Relaxed structures from a DFT study of the etch step COF2(g) → COF (on 1 Ga and 1 O) + F (on 2 Zn) (COF2 breaking its C-F bond) on bare amorphous InGaZnO4

They can include metastable forms, forms that only their symmetry keeps from distorting, and reference structures, such as a clean host or a free molecule. Many lattices were held, and may come from another functional. Learned potentials proposed many of the starting structures, and made any amorphous part.

A slab (1 C, 2 F, 12 Ga, 6 H, 12 In, 52 O and 12 Zn atoms), relaxed in r2SCAN+rVV10 with the first 49 atoms held:
97
Lattice="10.829 0 0 0.3179 10.7511 0 0 0 27.5" pbc="T T F"
H 6.159 1.301 6.038
H 9.985 6.903 6
O 6.706 1.677 6.732
H 1.831 8.44 6.737
O 10.09 6.826 6.95
O 8.868 9.608 7.05
H 6.772 5.285 7.134
O 2.513 8.651 7.381
H 3.297 10.146 7.561
Zn 3.717 7.121 7.902
Zn 6.086 3.032 8.03
O 6.423 4.947 7.963
O 2.601 5.678 8.016
In 7.698 0.346 8.124
Zn 0.766 6.134 8.088
Ga 9.493 8.29 8.071
O 3.888 10.652 8.162
O 5.386 7.717 8.442
O 4.489 2.702 9.114
O 0.259 7.92 9.051
O 1.716 3.176 9.243
Zn 1.709 9.127 9.236
Ga 4.83 9.322 9.173
O 7.258 2.042 9.269
In 2.622 1.39 9.402
H 9.552 5.044 9.396
O 10.501 5.272 9.447
O 6.345 10.305 9.376
O 8.415 7.617 9.45
In 3.377 4.463 9.578
In 6.727 6.307 9.645
O 9.246 10.389 9.787
O 0.994 0.127 9.881
O 3.435 8.629 10.243
In 5.629 1.426 10.6
O 8.09 4.944 10.619
O 4.987 5.459 10.582
Ga 10.218 0.599 10.681
O 9.913 2.411 10.734
Zn 8.079 2.971 10.749
In 10.23 7.105 10.838
In 7.68 9.351 10.783
In 0.573 3.853 10.89
O 3.678 0.929 11.12
O 2.184 5.177 11.183
Zn 4.381 7.154 11.381
O 6.287 7.765 11.385
O 6.467 2.804 11.964
Zn 2.419 8.977 11.968
O 6.503 0.041 12.015
O 10.425 5.493 12.149
O 0.636 8.276 12.107
O 8.815 8.255 12.2
Zn 5.654 4.528 12.314
O 10.162 0.147 12.445
O 1.456 2.472 12.453
Ga 8.684 5.047 12.493
Ga 2.895 1.257 12.766
O 3.254 7.349 12.918
O 7.098 5.656 13.147
Ga 10.184 9.185 13.113
In 2.369 5.462 13.208
Ga 7.013 7.534 13.171
O 2.758 10.289 13.313
In 10.457 2.002 13.433
O 4.205 4.564 13.6
In 6.418 1.139 13.743
O 4.272 1.671 13.918
O 9.458 3.948 13.932
O 8.514 1.615 14.133
O 5.666 8.409 14.282
Zn 3.79 8.546 14.406
O 8.183 7.816 14.623
O 1.249 4.798 14.815
Ga 4.576 3.28 14.878
O 10.495 9.615 14.914
Zn 1.632 10.403 14.947
O 6.36 2.931 14.99
O 0.83 1.464 15.088
Ga 8.113 3.241 15.233
Ga 10.316 4.973 15.45
Zn 8.854 0.238 15.506
O 7.264 10.64 15.463
O 2.337 8.752 15.636
Ga 6.888 8.883 15.636
Zn 0.689 7.966 15.762
In 1.784 3.034 15.974
O 8.453 4.92 16.046
O 10.281 6.698 16.164
Ga 8.357 6.759 16.197
O 3.659 3.338 16.43
O 9.041 2.15 16.581
O 10.779 3.642 16.836
O 7.238 7.848 17.102
C 9.943 2.693 17.402
F 10.77 1.694 17.888
F 9.362 3.243 18.489

A slab (1 C, 2 F, 12 Ga, 6 H, 12 In, 52 O and 12 Zn atoms), relaxed in r2SCAN+rVV10 with the first 49 atoms held:
97
Lattice="10.829 0 0 0.3179 10.7511 0 0 0 27.5" pbc="T T F"
H 6.159 1.301 6.038
H 9.985 6.903 6
O 6.706 1.677 6.732
H 1.831 8.44 6.737
O 10.09 6.826 6.95
O 8.868 9.608 7.05
H 6.772 5.285 7.134
O 2.513 8.651 7.381
H 3.297 10.146 7.561
Zn 3.717 7.121 7.902
Zn 6.086 3.032 8.03
O 6.423 4.947 7.963
O 2.601 5.678 8.016
In 7.698 0.346 8.124
Zn 0.766 6.134 8.088
Ga 9.493 8.29 8.071
O 3.888 10.652 8.162
O 5.386 7.717 8.442
O 4.489 2.702 9.114
O 0.259 7.92 9.051
O 1.716 3.176 9.243
Zn 1.709 9.127 9.236
Ga 4.83 9.322 9.173
O 7.258 2.042 9.269
In 2.622 1.39 9.402
H 9.552 5.044 9.396
O 10.501 5.272 9.447
O 6.345 10.305 9.376
O 8.415 7.617 9.45
In 3.377 4.463 9.578
In 6.727 6.307 9.645
O 9.246 10.389 9.787
O 0.994 0.127 9.881
O 3.435 8.629 10.243
In 5.629 1.426 10.6
O 8.09 4.944 10.619
O 4.987 5.459 10.582
Ga 10.218 0.599 10.681
O 9.913 2.411 10.734
Zn 8.079 2.971 10.749
In 10.23 7.105 10.838
In 7.68 9.351 10.783
In 0.573 3.853 10.89
O 3.678 0.929 11.12
O 2.184 5.177 11.183
Zn 4.381 7.154 11.381
O 6.287 7.765 11.385
O 6.467 2.804 11.964
Zn 2.419 8.977 11.968
O 0.62 8.398 11.916
O 6.542 0.061 12.044
O 10.425 5.512 12.182
O 8.803 8.215 12.193
Zn 5.664 4.529 12.291
O 9.941 0.223 12.428
O 1.428 2.462 12.548
Ga 8.676 5.032 12.481
Ga 2.905 1.257 12.772
O 3.209 7.348 12.911
Ga 10.185 9.199 13.003
O 7.097 5.649 13.149
In 2.364 5.458 13.199
Ga 6.985 7.521 13.184
O 2.676 10.326 13.296
In 10.437 1.912 13.557
O 4.204 4.563 13.57
In 6.484 1.081 13.825
O 4.287 1.66 13.932
O 9.416 3.877 13.896
O 5.553 8.307 14.287
Zn 3.673 8.412 14.532
O 8.633 1.522 14.611
O 8.115 7.857 14.651
O 10.58 9.604 14.706
Ga 4.616 3.288 14.838
O 1.213 4.777 14.78
O 6.392 2.918 14.973
Zn 1.649 10.399 14.971
O 0.783 1.462 15.281
Ga 8.124 3.252 15.3
Ga 10.301 5.091 15.336
O 7.168 10.545 15.501
Ga 6.726 8.798 15.663
Zn 9.128 10.589 15.706
O 2.29 8.773 15.76
In 1.859 3.056 15.875
O 8.485 4.959 15.985
Zn 0.444 8.338 16.132
O 10.26 6.744 16.174
Ga 8.36 6.811 16.226
O 3.699 3.445 16.392
O 10.801 3.694 16.881
O 8.878 2.531 17.1
O 7.089 7.738 17.107
F 10.082 9.681 17.153
C 10.018 2.839 17.422
F 10.553 2.219 18.458

A slab (1 C, 2 F, 12 Ga, 6 H, 12 In, 52 O and 12 Zn atoms), relaxed in r2SCAN+rVV10 with the first 49 atoms held:
97
Lattice="10.829 0 0 0.3179 10.7511 0 0 0 27.5" pbc="T T F"
H 6.159 1.301 6.038
H 9.985 6.903 6
O 6.706 1.677 6.732
H 1.831 8.44 6.737
O 10.09 6.826 6.95
O 8.868 9.608 7.05
H 6.772 5.285 7.134
O 2.513 8.651 7.381
H 3.297 10.146 7.561
Zn 3.717 7.121 7.902
Zn 6.086 3.032 8.03
O 6.423 4.947 7.963
O 2.601 5.678 8.016
In 7.698 0.346 8.124
Zn 0.766 6.134 8.088
Ga 9.493 8.29 8.071
O 3.888 10.652 8.162
O 5.386 7.717 8.442
O 4.489 2.702 9.114
O 0.259 7.92 9.051
O 1.716 3.176 9.243
Zn 1.709 9.127 9.236
Ga 4.83 9.322 9.173
O 7.258 2.042 9.269
In 2.622 1.39 9.402
H 9.552 5.044 9.396
O 10.501 5.272 9.447
O 6.345 10.305 9.376
O 8.415 7.617 9.45
In 3.377 4.463 9.578
In 6.727 6.307 9.645
O 9.246 10.389 9.787
O 0.994 0.127 9.881
O 3.435 8.629 10.243
In 5.629 1.426 10.6
O 8.09 4.944 10.619
O 4.987 5.459 10.582
Ga 10.218 0.599 10.681
O 9.913 2.411 10.734
Zn 8.079 2.971 10.749
In 10.23 7.105 10.838
In 7.68 9.351 10.783
In 0.573 3.853 10.89
O 3.678 0.929 11.12
O 2.184 5.177 11.183
Zn 4.381 7.154 11.381
O 6.287 7.765 11.385
O 6.467 2.804 11.964
Zn 2.419 8.977 11.968
O 6.56 0.06 12.016
O 0.612 8.409 11.996
O 10.444 5.532 12.203
O 8.826 8.287 12.19
Zn 5.689 4.552 12.292
O 1.511 2.471 12.425
Ga 8.695 5.02 12.418
O 9.988 0.277 12.532
Ga 2.928 1.256 12.81
O 3.238 7.311 12.923
Ga 7.125 7.525 13.128
Ga 10.211 9.239 13.103
In 2.357 5.394 13.232
O 7.144 5.665 13.174
O 9.016 3.421 13.267
O 2.885 10.241 13.303
In 10.653 2.026 13.618
O 4.253 4.567 13.606
In 6.413 1.152 13.701
O 4.357 1.67 13.919
O 5.805 8.412 14.254
Zn 3.907 8.482 14.356
O 8.377 7.82 14.568
O 1.22 4.708 14.842
O 6.533 2.886 14.945
Ga 4.697 3.287 14.858
O 10.695 9.563 14.89
O 1.376 1.47 15.01
Ga 8.269 3.401 14.993
Zn 1.876 10.375 15.019
O 9.386 1.968 15.338
O 7.52 10.638 15.268
Ga 7.064 8.886 15.548
Zn 9.082 0.115 15.625
O 2.529 8.706 15.685
O 8.841 4.941 15.85
Zn 0.838 8.009 15.842
Ga 8.607 6.806 16.119
In 1.965 3.05 16.208
Ga 10.731 4.987 16.185
O 3.906 3.339 16.458
O 10.466 6.805 16.527
O 7.43 7.863 17.023
O 0.416 3.704 17.332
O 9.939 0.334 17.601
F 8.788 2.125 18.204
C 9.787 1.307 18.279
F 10.568 1.628 19.259

A slab (1 C, 2 F, 12 Ga, 6 H, 12 In, 52 O and 12 Zn atoms), relaxed in r2SCAN+rVV10 with the first 49 atoms held:
97
Lattice="10.829 0 0 0.3179 10.7511 0 0 0 27.5" pbc="T T F"
H 6.159 1.301 6.038
H 9.985 6.903 6
O 6.706 1.677 6.732
H 1.831 8.44 6.737
O 10.09 6.826 6.95
O 8.868 9.608 7.05
H 6.772 5.285 7.134
O 2.513 8.651 7.381
H 3.297 10.146 7.561
Zn 3.717 7.121 7.902
Zn 6.086 3.032 8.03
O 6.423 4.947 7.963
O 2.601 5.678 8.016
In 7.698 0.346 8.124
Zn 0.766 6.134 8.088
Ga 9.493 8.29 8.071
O 3.888 10.652 8.162
O 5.386 7.717 8.442
O 4.489 2.702 9.114
O 0.259 7.92 9.051
O 1.716 3.176 9.243
Zn 1.709 9.127 9.236
Ga 4.83 9.322 9.173
O 7.258 2.042 9.269
In 2.622 1.39 9.402
H 9.552 5.044 9.396
O 10.501 5.272 9.447
O 6.345 10.305 9.376
O 8.415 7.617 9.45
In 3.377 4.463 9.578
In 6.727 6.307 9.645
O 9.246 10.389 9.787
O 0.994 0.127 9.881
O 3.435 8.629 10.243
In 5.629 1.426 10.6
O 8.09 4.944 10.619
O 4.987 5.459 10.582
Ga 10.218 0.599 10.681
O 9.913 2.411 10.734
Zn 8.079 2.971 10.749
In 10.23 7.105 10.838
In 7.68 9.351 10.783
In 0.573 3.853 10.89
O 3.678 0.929 11.12
O 2.184 5.177 11.183
Zn 4.381 7.154 11.381
O 6.287 7.765 11.385
O 6.467 2.804 11.964
Zn 2.419 8.977 11.968
O 6.55 0.061 12.014
O 0.607 8.4 11.981
O 10.439 5.523 12.201
O 8.825 8.293 12.197
Zn 5.702 4.563 12.273
Ga 8.699 4.994 12.432
O 9.953 0.302 12.542
O 1.504 2.587 12.493
Ga 2.892 1.315 12.774
O 3.212 7.287 12.924
Ga 7.128 7.522 13.126
Ga 10.23 9.252 13.08
In 2.31 5.352 13.223
O 7.149 5.66 13.175
O 2.596 10.394 13.179
O 9.023 3.408 13.32
O 4.222 4.532 13.526
In 6.356 1.161 13.687
In 10.67 2.022 13.67
O 4.301 1.666 13.946
O 5.778 8.4 14.22
O 8.354 7.832 14.585
Zn 3.938 8.028 14.573
Ga 4.674 3.31 14.821
O 6.509 2.889 14.944
O 1.179 4.732 14.855
O 10.673 9.585 14.884
Ga 8.258 3.385 15.042
Zn 1.967 10.376 14.998
O 1.353 1.473 15.111
O 7.44 10.634 15.255
Zn 9.001 0.105 15.428
O 9.372 1.941 15.41
Ga 7.004 8.871 15.538
O 2.509 8.682 15.679
Zn 0.787 8.051 15.846
O 8.828 4.941 15.878
O 4.516 6.317 15.899
Ga 8.546 6.801 16.13
In 1.916 3.086 16.249
Ga 10.723 5.054 16.227
O 3.863 3.537 16.405
O 10.404 6.865 16.541
C 4.242 5.877 16.973
O 7.323 7.83 17.012
O 0.497 3.882 17.43
F 3.055 5.951 17.525
F 5.105 5.444 17.837

A slab (1 C, 2 F, 12 Ga, 6 H, 12 In, 52 O and 12 Zn atoms), relaxed in r2SCAN+rVV10 with the first 49 atoms held:
97
Lattice="10.829 0 0 0.3179 10.7511 0 0 0 27.5" pbc="T T F"
H 6.159 1.301 6.038
H 9.985 6.903 6
O 6.706 1.677 6.732
H 1.831 8.44 6.737
O 10.09 6.826 6.95
O 8.868 9.608 7.05
H 6.772 5.285 7.134
O 2.513 8.651 7.381
H 3.297 10.146 7.561
Zn 3.717 7.121 7.902
Zn 6.086 3.032 8.03
O 6.423 4.947 7.963
O 2.601 5.678 8.016
In 7.698 0.346 8.124
Zn 0.766 6.134 8.088
Ga 9.493 8.29 8.071
O 3.888 10.652 8.162
O 5.386 7.717 8.442
O 4.489 2.702 9.114
O 0.259 7.92 9.051
O 1.716 3.176 9.243
Zn 1.709 9.127 9.236
Ga 4.83 9.322 9.173
O 7.258 2.042 9.269
In 2.622 1.39 9.402
H 9.552 5.044 9.396
O 10.501 5.272 9.447
O 6.345 10.305 9.376
O 8.415 7.617 9.45
In 3.377 4.463 9.578
In 6.727 6.307 9.645
O 9.246 10.389 9.787
O 0.994 0.127 9.881
O 3.435 8.629 10.243
In 5.629 1.426 10.6
O 8.09 4.944 10.619
O 4.987 5.459 10.582
Ga 10.218 0.599 10.681
O 9.913 2.411 10.734
Zn 8.079 2.971 10.749
In 10.23 7.105 10.838
In 7.68 9.351 10.783
In 0.573 3.853 10.89
O 3.678 0.929 11.12
O 2.184 5.177 11.183
Zn 4.381 7.154 11.381
O 6.287 7.765 11.385
O 6.467 2.804 11.964
Zn 2.419 8.977 11.968
O 6.559 0.061 12.012
O 0.611 8.408 12.003
O 10.441 5.527 12.201
O 8.827 8.287 12.188
Zn 5.692 4.556 12.292
O 1.506 2.472 12.423
Ga 8.695 5.009 12.424
O 9.987 0.28 12.535
Ga 2.927 1.262 12.809
O 3.238 7.315 12.922
Ga 7.126 7.525 13.127
Ga 10.206 9.241 13.105
In 2.36 5.398 13.231
O 7.147 5.666 13.175
O 9.016 3.414 13.288
O 2.886 10.245 13.301
In 10.654 2.028 13.627
O 4.256 4.572 13.606
In 6.405 1.164 13.69
O 4.354 1.68 13.918
O 5.801 8.406 14.25
Zn 3.905 8.494 14.351
O 8.378 7.83 14.568
O 1.218 4.727 14.839
O 6.539 2.889 14.946
Ga 4.701 3.295 14.861
O 10.692 9.583 14.894
O 1.389 1.487 15.008
Ga 8.278 3.393 15.023
Zn 1.881 10.391 15.016
O 7.499 10.641 15.246
O 9.408 1.967 15.378
Ga 7.053 8.89 15.545
Zn 9.051 0.118 15.61
O 2.526 8.72 15.684
Zn 0.835 8.02 15.829
O 8.844 4.949 15.855
Ga 8.597 6.812 16.119
In 1.967 3.074 16.208
Ga 10.734 5.011 16.19
O 3.91 3.349 16.459
O 10.459 6.828 16.523
O 7.411 7.862 17.017
O 0.441 3.751 17.346
O 9.467 0.307 17.723
F 0.745 0.876 18.073
C 10.287 0.948 18.299
F 10.054 1.748 19.282
